Relaxed point defects in Nb3B2 (P4/mbm)

Each is one defect in a periodic cell, named by the atoms that it adds and removes. Nearby atoms may have rearranged, and its site needn't be the most stable one. Unless it was free, the lattice is the bulk crystal's, which may come from another functional.

One interstitial Li atom (B32LiNb48), relaxed in r2SCAN with the lattice free:
81
Lattice="-6.2226 -6.2226 -6.6134 -6.2302 6.2302 -6.6134 6.2226 6.2226 -6.6134" pbc="T T T"
B -6.877 3.791 -16.551
B -3.768 5.586 -16.537
Nb -7.335 2.006 -14.902
Nb -5.092 4.249 -14.902
Nb -1.994 5.131 -14.885
Nb -4.221 7.357 -14.885
B -6.855 3.769 -13.458
B -8.689 0.657 -13.244
B -2.448 0.676 -13.227
B -5.573 2.487 -13.228
Nb -9.315 3.138 -13.214
Nb -3.086 3.128 -13.238
B -0.642 3.786 -13.232
B -3.743 5.603 -13.244
Nb -6.224 6.229 -13.214
B -2.449 6.904 -13.233
B -0.655 10.014 -13.22
Nb -8.228 -1.112 -11.579
Nb -1.995 -1.091 -11.579
Nb -10.449 1.128 -11.579
Nb -4.207 1.121 -11.579
Nb -7.38 1.801 -11.579
Nb -1.091 2.015 -11.579
Li -6.99 3.904 -11.579
Nb 1.105 4.244 -11.579
Nb -4.886 4.294 -11.579
Nb -1.974 5.143 -11.579
Nb -4.214 7.363 -11.579
Nb -1.11 8.253 -11.579
Nb 1.106 10.47 -11.579
Nb -9.329 -3.091 -9.922
Nb -3.105 -3.094 -9.925
B -6.872 -2.444 -9.925
B -3.762 -0.638 -9.93
Nb -6.214 0 -9.919
Nb 0.008 0.019 -9.925
B -8.689 0.657 -9.913
B -2.448 0.676 -9.93
B -5.573 2.487 -9.93
B 0.677 2.476 -9.926
Nb -9.315 3.138 -9.944
Nb -3.086 3.128 -9.919
B -0.642 3.786 -9.925
B -3.743 5.603 -9.913
B 2.418 5.603 -9.894
Nb -6.224 6.229 -9.944
Nb 0.005 6.243 -9.922
B -2.449 6.904 -9.924
B 0.649 8.71 -9.922
B -6.855 3.769 -9.699
Nb -7.321 -4.205 -8.267
Nb -5.103 -1.987 -8.277
Nb -2.001 -1.085 -8.28
Nb -4.225 1.139 -8.279
Nb -7.335 2.006 -8.255
Nb -1.098 2.017 -8.277
Nb -5.092 4.249 -8.255
Nb 1.119 4.235 -8.267
Nb -1.994 5.131 -8.272
Nb 4.221 5.138 -8.264
Nb -4.221 7.357 -8.272
Nb 1.997 7.362 -8.265
Nb -6.215 -6.204 -6.619
B -5.546 -3.746 -6.618
B -3.804 -0.62 -6.65
Nb -6.218 0.021 -6.622
B -2.466 0.718 -6.65
B -5.573 2.487 -6.622
B 0.661 2.46 -6.618
Nb -3.107 3.132 -6.622
Nb 3.118 3.129 -6.619
B -0.649 3.779 -6.619
B -3.768 5.586 -6.62
B 2.46 5.585 -6.614
Nb 0.009 6.222 -6.625
Nb -2.219 -0.867 -4.965
Nb -4.255 1.169 -4.965
Nb -1.107 2.032 -4.965
Nb 1.122 4.227 -4.965
B -2.466 0.718 -3.281
B 0.661 2.46 -3.312

One interstitial Zn atom (B32Nb48Zn), relaxed in r2SCAN with the lattice free:
81
Lattice="-6.2589 -6.2589 -6.5696 -6.1888 6.2416 -6.6192 6.2416 -6.1888 -6.6193" pbc="T T T"
B -3.883 -6.992 -16.534
B -5.556 -3.757 -16.534
Nb -7.346 -4.226 -14.881
Nb -5.082 -1.992 -14.89
Nb -2.042 -7.468 -14.836
Nb -4.359 -5.151 -14.836
B -2.081 -5.19 -14.342
Nb -3.072 -3.159 -13.289
B -0.595 -2.359 -13.251
B -3.724 -0.665 -13.268
B -0.663 -8.686 -13.224
B -3.908 -7.017 -13.167
B -5.577 -3.772 -13.224
Nb -9.333 -3.12 -13.221
B -6.866 -2.459 -13.23
B -9.968 -0.646 -13.22
B -2.688 -5.797 -13.029
Nb -1.129 -10.462 -11.569
Nb 1.098 -8.199 -11.584
Nb -7.353 -4.238 -11.569
Nb -1.109 -4.218 -11.642
Nb -5.09 -2.01 -11.584
Nb 1.142 -1.967 -11.606
Nb -8.204 -1.177 -11.604
Nb -1.975 -1.1 -11.619
Nb -10.498 1.118 -11.604
Nb -4.17 1.115 -11.631
Nb -2.028 -7.396 -11.527
Nb -4.287 -5.136 -11.527
B -5.421 2.495 -10.062
B 2.457 -6.841 -9.961
B 0.654 -3.761 -9.971
B -0.652 -2.454 -9.971
B -3.733 -0.652 -9.961
Nb -6.125 -0.013 -9.952
Nb 0.006 0.024 -9.967
B -2.416 0.672 -9.968
Nb -3.124 -9.356 -9.917
B -0.666 -8.692 -9.911
B -3.781 -6.89 -9.913
Nb -6.247 -6.233 -9.917
Nb -0.01 -6.217 -9.949
B -2.475 -5.583 -9.916
B -5.583 -3.775 -9.911
Nb -3.108 -3.118 -9.949
B -6.89 -2.476 -9.915
Zn -8.606 0.715 -9.849
Nb -6.977 2.344 -8.402
Nb -2.01 -7.336 -8.262
Nb 4.238 -7.282 -8.31
Nb -4.227 -5.119 -8.262
Nb 2.004 -5.114 -8.309
Nb -7.359 -4.266 -8.262
Nb -1.117 -4.226 -8.306
Nb -5.125 -2.002 -8.271
Nb 1.094 -2.015 -8.312
Nb -2.005 -1.105 -8.309
Nb -4.173 1.129 -8.31
Nb -4.992 4.329 -8.314
B 3.781 -5.569 -6.65
B 0.663 -3.771 -6.669
B -0.663 -2.446 -6.669
Nb -6.291 0.008 -6.67
B -2.46 0.673 -6.65
Nb -6.253 -6.253 -6.602
Nb -0.002 -6.235 -6.627
B -2.467 -5.576 -6.595
B -5.592 -3.786 -6.61
Nb -3.127 -3.111 -6.627
Nb 3.121 -3.139 -6.647
B -3.797 -0.644 -6.649
Nb -0.03 0.012 -6.647
B -5.492 2.485 -6.632
Nb -1.058 -4.167 -5.026
Nb 1.119 -1.99 -5.011
Nb -2.018 -1.09 -5.011
Nb -4.233 1.105 -5
B -0.638 -2.341 -3.443
Nb -3.146 -3.045 -3.332
B -2.46 0.664 -3.349
Nb -3.108 3.086 -3.347

One interstitial Al atom (AlB32Nb48), relaxed in r2SCAN with the lattice free:
81
Lattice="-6.2073 -6.2861 -6.6191 -6.2347 6.2923 -6.5991 6.2126 6.2648 -6.604" pbc="T T T"
B -6.832 3.769 -16.493
B -3.742 5.6 -16.498
Nb -6.203 6.249 -16.498
Nb -7.281 1.985 -14.855
Nb -5.068 4.24 -14.847
Nb -2.08 5.453 -14.822
Nb -4.235 7.424 -14.847
Nb -3.035 3.084 -13.271
B -8.623 0.629 -13.208
B -2.433 0.555 -13.205
B -5.5 2.438 -13.21
Nb -9.243 3.142 -13.217
B -6.818 3.77 -13.21
B -0.766 4.005 -13.199
B -3.758 5.618 -13.18
Nb -6.194 6.253 -13.201
Nb -3.11 9.392 -13.174
B -0.638 10.024 -13.18
Nb 0.002 12.406 -13.152
B -2.451 7.004 -13.132
Nb -8.175 -1.15 -11.552
Nb -4.196 1.069 -11.556
Nb -7.282 1.995 -11.566
Nb -5.07 4.219 -11.563
Nb -1.979 -1.187 -11.537
Nb -10.352 1.046 -11.521
Nb -1.168 1.941 -11.49
Nb 1.13 4.296 -11.524
Nb -1.997 5.172 -11.533
Nb -4.202 7.382 -11.532
Nb -1.082 8.286 -11.518
Nb 1.14 10.496 -11.522
Nb -6.176 6.162 -9.952
B -6.854 -2.567 -9.859
B -3.74 -0.69 -9.896
Nb -6.19 0.006 -9.915
B -2.431 0.616 -9.896
B -8.642 0.712 -9.943
B -5.533 2.443 -9.902
B 0.669 2.45 -9.925
Nb -9.317 3.123 -9.916
Nb -3.086 3.11 -9.902
B -6.845 3.756 -9.911
B -0.643 3.767 -9.893
B -3.728 5.572 -9.9
B 2.466 5.554 -9.913
Nb 0.022 6.254 -9.884
B -2.412 6.916 -9.889
B 0.701 8.73 -9.88
Nb -3.09 9.396 -9.87
Nb -9.247 -3.174 -9.836
Nb -5.089 -1.952 -8.299
Nb -1.96 -1.148 -8.254
Nb -4.138 7.279 -8.282
B -7.479 -2.688 -8.208
Nb -4.181 1.108 -8.246
Nb -7.289 2.048 -8.242
Nb -1.083 1.993 -8.24
Nb -5.073 4.203 -8.242
Nb 1.12 4.21 -8.241
Nb 4.228 5.035 -8.249
Nb -1.961 5.112 -8.232
Nb 2.016 7.325 -8.24
Al -5.529 -3.877 -6.624
B -3.731 -0.671 -6.605
Nb -6.179 0.055 -6.573
B -2.416 0.635 -6.597
B 0.675 2.447 -6.587
B -5.526 2.462 -6.584
Nb -3.073 3.114 -6.574
B -0.632 3.758 -6.574
B -3.727 5.578 -6.578
B 2.459 5.552 -6.577
Nb 0.023 6.24 -6.586
Nb -1.965 -1.17 -4.972
Nb -4.182 1.108 -4.942
Nb -1.073 1.966 -4.943
Nb 1.119 4.211 -4.914
B -2.453 0.567 -3.333
B 0.729 2.382 -3.306
Nb -1.095 1.571 -1.748
